Relaxed structures from a DFT study of the Si vacancy at the Lomer edge dislocation in Si (Fd-3m)

They can include metastable forms and reference structures, such as a clean host or a free molecule. Learned potentials proposed many of the starting structures, and made any amorphous part.

The defect in the dipole's cell (Si559), relaxed in r2SCAN:
559
Lattice="19.118 -19.3038 -1.9265 19.1181 19.3038 1.9234 0 0 15.3992" pbc="T T T"
Si 19.217 -17.244 -0.013
Si 21.227 -15.859 -0.01
Si 17.41 -15.838 -0.025
Si 15.916 -11.671 -0.036
Si 19.636 -11.732 -0.013
Si 23.475 -11.721 -0.006
Si 12.134 -11.623 -0.042
Si 25.453 -10.351 -0.004
Si 14.046 -10.331 -0.008
Si 17.797 -10.307 -0.019
Si 21.558 -10.333 -0.008
Si 8.276 -6.482 0.005
Si 12.11 -6.481 0.002
Si 15.815 -6.324 -0.007
Si 19.53 -6.187 -0.006
Si 23.402 -6.143 0
Si 27.354 -6.006 0
Si 31.272 -6.007 -0.002
Si 10.193 -5.242 0.001
Si 6.495 -5.029 0.005
Si 13.893 -5.03 -0.002
Si 17.568 -4.823 -0.003
Si 21.393 -4.794 0.001
Si 25.294 -4.708 0.007
Si 33.331 -4.707 -0.004
Si 29.314 -4.535 0
Si 9.004 -1.243 -0.001
Si 11.386 -1.244 -0.001
Si 5.415 -0.763 0
Si 14.977 -0.763 -0.001
Si 1.547 -0.705 -0.005
Si 18.852 -0.702 0.004
Si 35.913 -0.66 -0.021
Si 22.734 -0.643 0.015
Si 31.951 -0.486 0
Si 26.71 -0.419 0.056
Si 18.85 -18.585 1.913
Si 17.553 -14.484 1.901
Si 21.386 -14.488 1.916
Si 19.515 -13.103 1.91
Si 23.391 -13.125 1.919
Si 15.809 -12.972 1.883
Si 10.193 -9.042 1.924
Si 14.031 -9.042 1.906
Si 17.782 -8.979 1.91
Si 21.553 -8.941 1.918
Si 25.451 -8.914 1.922
Si 29.312 -8.906 1.922
Si 8.27 -7.764 1.927
Si 12.117 -7.764 1.922
Si 15.876 -7.644 1.916
Si 19.625 -7.553 1.917
Si 23.471 -7.549 1.923
Si 27.377 -7.459 1.923
Si 10.193 -3.993 1.924
Si 6.585 -3.723 1.927
Si 13.802 -3.725 1.921
Si 17.384 -3.462 1.92
Si 21.215 -3.423 1.926
Si 25.171 -3.303 1.929
Si 33.453 -3.302 1.921
Si 29.313 -3.069 1.926
Si 8.505 -2.476 1.924
Si 11.882 -2.478 1.924
Si 4.989 -2.098 1.925
Si 15.398 -2.099 1.923
Si 19.192 -2.051 1.926
Si 23.055 -2.004 1.933
Si 35.57 -2.001 1.913
Si 27.064 -1.842 1.934
Si 31.559 -1.839 1.925
Si 7.943 1.901 1.924
Si 12.453 1.901 1.924
Si 3.947 2.027 1.921
Si 16.461 2.029 1.927
Si 20.336 2.069 1.934
Si 24.164 2.129 1.95
Si 34.566 2.082 1.885
Si 31.021 2.581 1.898
Si 10.197 3.12 1.924
Si 6.05 3.351 1.922
Si 14.349 3.35 1.926
Si 18.306 3.445 1.931
Si 22.156 3.474 1.941
Si 33 3.716 1.869
Si 8.261 7.499 1.923
Si 12.134 7.499 1.924
Si 16.042 7.583 1.928
Si 19.893 7.57 1.936
Si 10.197 8.946 1.923
Si 29.327 8.949 1.944
Si 14.061 8.952 1.925
Si 17.963 8.969 1.929
Si 21.744 8.988 1.942
Si 23.689 12.983 1.938
Si 19.974 13.119 1.929
Si 16.105 13.162 1.925
Si 18.112 14.512 1.922
Si 21.935 14.483 1.928
Si 25.748 3.778 1.983
Si 23.638 7.622 1.957
Si 25.587 8.858 2.031
Si 27.811 2.79 2.083
Si 29.588 4.373 2.169
Si 27.534 7.504 2.154
Si 30.949 6.082 3.545
Si 11.972 -11.8 3.617
Si 13.918 -10.445 3.74
Si 19.172 -17.238 3.838
Si 21.2 -15.86 3.841
Si 17.352 -15.831 3.831
Si 15.867 -11.681 3.814
Si 19.612 -11.734 3.834
Si 23.463 -11.72 3.843
Si 25.445 -10.352 3.846
Si 17.761 -10.316 3.83
Si 21.541 -10.336 3.841
Si 8.276 -6.482 3.846
Si 12.11 -6.482 3.843
Si 15.816 -6.321 3.834
Si 19.53 -6.186 3.842
Si 23.401 -6.143 3.847
Si 27.352 -6.007 3.848
Si 31.272 -6.008 3.846
Si 10.193 -5.242 3.847
Si 13.892 -5.03 3.844
Si 17.569 -4.821 3.843
Si 21.393 -4.793 3.849
Si 33.331 -4.708 3.843
Si 29.312 -4.538 3.847
Si 9.002 -1.243 3.849
Si 11.384 -1.244 3.848
Si 5.411 -0.764 3.85
Si 14.974 -0.763 3.847
Si 1.542 -0.704 3.847
Si 18.846 -0.703 3.85
Si 35.902 -0.651 3.838
Si 26.676 -0.474 3.847
Si 31.949 -0.475 3.848
Si 7.546 0.548 3.848
Si 12.839 0.548 3.849
Si 3.605 0.673 3.846
Si 34.097 0.787 3.825
Si 30.499 1.335 3.81
Si 10.194 4.583 3.849
Si 6.167 4.75 3.847
Si 33.005 5.033 3.767
Si 8.23 6.049 3.848
Si 12.157 6.048 3.849
Si 14.056 10.389 3.85
Si 12.13 11.845 3.848
Si 16.035 11.754 3.849
Si 18.29 15.882 3.846
Si 20.313 17.255 3.846
Si 6.494 -5.029 3.85
Si 25.293 -4.707 3.851
Si 22.723 -0.651 3.856
Si 16.781 0.673 3.851
Si 20.655 0.719 3.858
Si 24.528 0.786 3.87
Si 28.126 1.335 3.885
Si 14.22 4.749 3.851
Si 18.12 4.816 3.856
Si 21.953 4.82 3.871
Si 25.619 5.033 3.929
Si 16.114 6.178 3.853
Si 19.991 6.201 3.861
Si 23.697 6.333 3.89
Si 21.723 10.326 3.862
Si 25.474 10.262 3.865
Si 17.953 10.361 3.854
Si 23.629 11.661 3.855
Si 19.879 11.75 3.854
Si 22.121 15.842 3.852
Si 27.676 6.081 4.15
Si 29.037 4.374 5.526
Si 30.813 2.79 5.612
Si 15.812 -12.984 5.745
Si 13.987 -9.102 5.678
Si 15.841 -7.683 5.722
Si 34.461 2.129 5.745
Si 32.877 3.777 5.712
Si 18.846 -18.588 5.764
Si 17.567 -14.475 5.755
Si 21.389 -14.487 5.764
Si 19.524 -13.099 5.761
Si 23.392 -13.125 5.768
Si 10.198 -9.051 5.75
Si 17.772 -8.982 5.753
Si 21.547 -8.941 5.765
Si 25.448 -8.914 5.77
Si 29.31 -8.906 5.772
Si 8.272 -7.771 5.761
Si 12.116 -7.77 5.76
Si 19.617 -7.555 5.763
Si 23.467 -7.549 5.77
Si 27.374 -7.459 5.772
Si 10.193 -3.995 5.772
Si 6.584 -3.726 5.774
Si 13.802 -3.725 5.768
Si 17.384 -3.459 5.765
Si 21.216 -3.422 5.774
Si 25.172 -3.301 5.773
Si 33.454 -3.305 5.765
Si 29.313 -3.069 5.769
Si 8.504 -2.48 5.773
Si 11.881 -2.479 5.772
Si 4.988 -2.1 5.774
Si 15.397 -2.099 5.77
Si 19.193 -2.048 5.774
Si 23.054 -2.001 5.782
Si 35.57 -2.005 5.762
Si 27.066 -1.839 5.769
Si 31.561 -1.843 5.761
Si 7.933 1.899 5.774
Si 12.443 1.898 5.775
Si 3.927 2.028 5.771
Si 16.44 2.025 5.777
Si 20.289 2.058 5.785
Si 24.058 2.081 5.81
Si 27.604 2.582 5.797
Si 10.189 3.119 5.774
Si 14.336 3.349 5.777
Si 6.038 3.35 5.772
Si 18.278 3.444 5.782
Si 22.095 3.464 5.797
Si 25.624 3.716 5.826
Si 8.254 7.499 5.773
Si 12.127 7.498 5.774
Si 16.031 7.582 5.778
Si 19.871 7.57 5.784
Si 23.59 7.633 5.809
Si 27.372 7.681 5.815
Si 10.191 8.945 5.773
Si 29.297 8.95 5.751
Si 14.053 8.951 5.775
Si 17.949 8.968 5.779
Si 21.709 8.998 5.792
Si 25.46 8.973 5.78
Si 23.69 12.981 5.779
Si 19.975 13.117 5.778
Si 16.105 13.16 5.773
Si 18.113 14.51 5.771
Si 21.936 14.481 5.775
Si 12.109 -11.563 7.62
Si 31.916 -0.42 7.638
Si 30.467 1.424 7.563
Si 31.179 6.455 7.611
Si 19.197 -17.241 7.686
Si 21.216 -15.859 7.689
Si 17.388 -15.831 7.68
Si 15.89 -11.67 7.668
Si 19.629 -11.728 7.685
Si 23.47 -11.719 7.692
Si 25.449 -10.35 7.696
Si 10.187 -10.29 7.701
Si 14.032 -10.301 7.656
Si 17.781 -10.311 7.68
Si 21.553 -10.33 7.692
Si 8.278 -6.488 7.688
Si 12.113 -6.488 7.686
Si 15.803 -6.342 7.653
Si 19.528 -6.187 7.688
Si 23.4 -6.141 7.695
Si 27.352 -6.006 7.696
Si 31.27 -6.007 7.694
Si 10.194 -5.248 7.693
Si 6.496 -5.033 7.697
Si 13.892 -5.033 7.689
Si 17.558 -4.835 7.675
Si 21.391 -4.793 7.697
Si 25.293 -4.706 7.698
Si 33.331 -4.709 7.687
Si 29.311 -4.536 7.694
Si 9 -1.249 7.7
Si 11.382 -1.249 7.7
Si 5.409 -0.767 7.7
Si 14.97 -0.768 7.698
Si 1.539 -0.709 7.697
Si 18.839 -0.708 7.703
Si 22.712 -0.661 7.716
Si 35.891 -0.644 7.68
Si 26.674 -0.486 7.694
Si 7.545 0.544 7.699
Si 12.836 0.545 7.7
Si 3.603 0.67 7.697
Si 16.775 0.67 7.702
Si 20.646 0.717 7.71
Si 24.516 0.772 7.729
Si 34.084 0.797 7.67
Si 28.103 1.336 7.708
Si 10.19 4.582 7.699
Si 14.211 4.749 7.702
Si 6.167 4.751 7.696
Si 18.1 4.816 7.707
Si 21.91 4.824 7.72
Si 25.587 5.042 7.74
Si 32.995 5.048 7.655
Si 29.245 5.24 7.667
Si 8.229 6.049 7.698
Si 12.151 6.048 7.7
Si 16.1 6.179 7.704
Si 19.962 6.206 7.712
Si 23.659 6.321 7.733
Si 21.719 10.33 7.715
Si 25.47 10.268 7.706
Si 14.053 10.389 7.699
Si 17.95 10.361 7.703
Si 23.626 11.665 7.704
Si 12.128 11.845 7.697
Si 16.033 11.754 7.698
Si 19.876 11.753 7.706
Si 22.121 15.84 7.7
Si 18.291 15.88 7.696
Si 20.313 17.252 7.695
Si 27.359 6.51 7.796
Si 18.855 -18.587 9.611
Si 17.585 -14.474 9.603
Si 21.4 -14.487 9.613
Si 19.537 -13.096 9.61
Si 23.4 -13.123 9.617
Si 15.833 -12.979 9.593
Si 10.194 -9.007 9.624
Si 14.051 -9.005 9.583
Si 17.787 -8.974 9.605
Si 21.56 -8.934 9.618
Si 25.453 -8.911 9.621
Si 29.312 -8.903 9.622
Si 8.262 -7.746 9.625
Si 12.126 -7.745 9.623
Si 15.892 -7.62 9.598
Si 19.63 -7.55 9.615
Si 23.478 -7.539 9.624
Si 27.377 -7.454 9.623
Si 10.192 -4.007 9.624
Si 6.586 -3.736 9.627
Si 13.8 -3.736 9.621
Si 17.374 -3.477 9.611
Si 21.21 -3.428 9.627
Si 25.169 -3.305 9.625
Si 33.441 -3.286 9.594
Si 29.31 -3.065 9.615
Si 8.506 -2.488 9.624
Si 11.879 -2.488 9.623
Si 4.991 -2.107 9.625
Si 15.393 -2.107 9.621
Si 19.183 -2.061 9.622
Si 23.048 -2.009 9.637
Si 35.566 -1.998 9.606
Si 27.062 -1.847 9.623
Si 31.544 -1.811 9.579
Si 7.938 1.899 9.623
Si 12.445 1.898 9.624
Si 3.938 2.026 9.62
Si 16.443 2.025 9.627
Si 20.297 2.06 9.635
Si 24.093 2.114 9.648
Si 34.513 2.121 9.597
Si 30.985 2.519 9.57
Si 10.191 3.119 9.623
Si 14.337 3.349 9.627
Si 6.044 3.35 9.621
Si 18.281 3.444 9.632
Si 22.104 3.469 9.644
Si 32.918 3.746 9.581
Si 29.285 4.016 9.614
Si 8.256 7.5 9.623
Si 12.127 7.499 9.625
Si 16.029 7.583 9.629
Si 19.868 7.575 9.636
Si 10.192 8.947 9.624
Si 14.052 8.953 9.626
Si 17.946 8.971 9.631
Si 21.713 8.996 9.641
Si 23.689 12.981 9.632
Si 19.974 13.118 9.63
Si 16.105 13.16 9.622
Si 18.112 14.51 9.622
Si 21.937 14.48 9.626
Si 27.602 2.505 9.669
Si 25.68 3.744 9.662
Si 23.599 7.635 9.653
Si 27.362 7.774 9.709
Si 25.44 9.025 9.66
Si 19.209 -17.243 11.535
Si 21.225 -15.859 11.538
Si 17.403 -15.833 11.527
Si 15.907 -11.668 11.517
Si 19.639 -11.727 11.534
Si 23.476 -11.719 11.542
Si 12.145 -11.53 11.462
Si 10.201 -10.289 11.547
Si 14.066 -10.279 11.511
Si 17.793 -10.308 11.529
Si 21.56 -10.329 11.54
Si 25.454 -10.349 11.545
Si 15.817 -6.322 11.539
Si 19.532 -6.185 11.543
Si 27.356 -6 11.549
Si 31.271 -6.001 11.545
Si 17.569 -4.822 11.546
Si 33.323 -4.69 11.532
Si 29.313 -4.528 11.547
Si 11.385 -1.25 11.547
Si 9.003 -1.249 11.547
Si 5.414 -0.768 11.548
Si 14.973 -0.768 11.547
Si 1.545 -0.707 11.544
Si 18.84 -0.713 11.55
Si 35.903 -0.65 11.532
Si 31.958 -0.511 11.531
Si 7.548 0.545 11.547
Si 12.838 0.544 11.548
Si 3.609 0.67 11.545
Si 34.098 0.787 11.523
Si 30.503 1.275 11.503
Si 10.194 4.583 11.548
Si 6.173 4.75 11.545
Si 33.024 5.041 11.507
Si 29.313 5.26 11.547
Si 8.233 6.049 11.547
Si 12.154 6.049 11.55
Si 31.235 6.481 11.477
Si 12.128 11.849 11.548
Si 16.031 11.758 11.549
Si 18.287 15.883 11.543
Si 20.318 17.245 11.548
Si 8.274 -6.488 11.561
Si 12.11 -6.488 11.56
Si 23.41 -6.131 11.554
Si 10.192 -5.248 11.555
Si 6.495 -5.033 11.559
Si 13.891 -5.033 11.551
Si 21.395 -4.792 11.553
Si 25.304 -4.689 11.563
Si 22.721 -0.652 11.562
Si 26.667 -0.512 11.563
Si 16.779 0.669 11.551
Si 20.649 0.713 11.557
Si 24.527 0.785 11.571
Si 28.121 1.276 11.591
Si 14.215 4.749 11.552
Si 18.106 4.816 11.557
Si 21.922 4.828 11.567
Si 25.6 5.041 11.588
Si 16.105 6.179 11.554
Si 19.969 6.207 11.561
Si 23.673 6.324 11.578
Si 27.389 6.481 11.617
Si 21.721 10.328 11.566
Si 25.456 10.298 11.589
Si 14.053 10.391 11.55
Si 17.949 10.364 11.555
Si 23.614 11.683 11.573
Si 19.877 11.75 11.556
Si 22.127 15.828 11.559
Si 15.847 -12.982 13.438
Si 34.532 2.115 13.446
Si 31.023 2.504 13.425
Si 32.944 3.744 13.432
Si 18.858 -18.585 13.461
Si 17.596 -14.478 13.451
Si 21.406 -14.487 13.463
Si 19.544 -13.097 13.459
Si 23.405 -13.123 13.466
Si 10.189 -9.05 13.498
Si 14.036 -9.036 13.465
Si 17.786 -8.975 13.457
Si 21.557 -8.939 13.467
Si 25.454 -8.912 13.471
Si 29.315 -8.903 13.471
Si 8.271 -7.77 13.488
Si 12.115 -7.771 13.486
Si 15.879 -7.639 13.467
Si 19.629 -7.551 13.466
Si 23.475 -7.545 13.472
Si 27.38 -7.455 13.473
Si 10.194 -3.995 13.476
Si 6.586 -3.725 13.479
Si 13.804 -3.726 13.473
Si 17.385 -3.462 13.472
Si 21.22 -3.42 13.479
Si 25.185 -3.284 13.501
Si 33.455 -3.305 13.469
Si 29.316 -3.065 13.478
Si 8.506 -2.478 13.475
Si 11.883 -2.481 13.474
Si 4.991 -2.099 13.476
Si 15.399 -2.099 13.473
Si 19.194 -2.05 13.479
Si 23.06 -1.997 13.489
Si 35.574 -2.008 13.456
Si 27.082 -1.81 13.515
Si 31.562 -1.847 13.47
Si 7.942 1.899 13.471
Si 12.449 1.898 13.473
Si 3.945 2.026 13.469
Si 16.45 2.025 13.476
Si 20.308 2.061 13.483
Si 24.111 2.12 13.497
Si 27.639 2.52 13.524
Si 10.195 3.119 13.473
Si 14.343 3.349 13.475
Si 6.05 3.35 13.47
Si 18.29 3.444 13.481
Si 22.118 3.47 13.49
Si 25.706 3.746 13.513
Si 29.34 4.015 13.48
Si 8.261 7.5 13.472
Si 12.131 7.499 13.475
Si 16.036 7.583 13.479
Si 19.879 7.574 13.487
Si 23.616 7.634 13.503
Si 10.196 8.947 13.473
Si 14.057 8.953 13.475
Si 17.954 8.97 13.481
Si 21.725 8.992 13.492
Si 25.473 9.002 13.515
Si 23.702 12.962 13.517
Si 19.977 13.115 13.48
Si 16.099 13.171 13.468
Si 18.114 14.51 13.469
Si 21.946 14.468 13.494
Si 27.398 7.741 13.552
Si 31.266 6.511 15.299
Si 7.549 0.549 15.398
Si 12.842 0.548 15.399
Si 3.61 0.673 15.396
Si 16.785 0.673 15.402
Si 20.663 0.72 15.409
Si 24.542 0.797 15.424
Si 34.109 0.773 15.365
Si 30.521 1.336 15.386
Si 10.197 4.583 15.398
Si 14.22 4.749 15.4
Si 6.177 4.75 15.395
Si 18.116 4.816 15.406
Si 21.94 4.827 15.416
Si 25.63 5.047 15.439
Si 33.038 5.043 15.355
Si 29.38 5.24 15.427
Si 8.236 6.05 15.397
Si 12.159 6.048 15.399
Si 16.112 6.178 15.403
Si 19.983 6.203 15.411
Si 23.693 6.319 15.425
Si 21.732 10.323 15.418
Si 14.058 10.392 15.399
Si 17.955 10.365 15.404
Si 23.664 11.622 15.448
Si 19.886 11.75 15.407
Si 12.132 11.849 15.397
Si 16.035 11.762 15.396
Si 22.122 15.843 15.404
Si 18.294 15.878 15.392
Si 20.314 17.254 15.394
Si 28.158 1.425 15.531
Si 27.446 6.455 15.483
Si 25.517 10.202 15.493
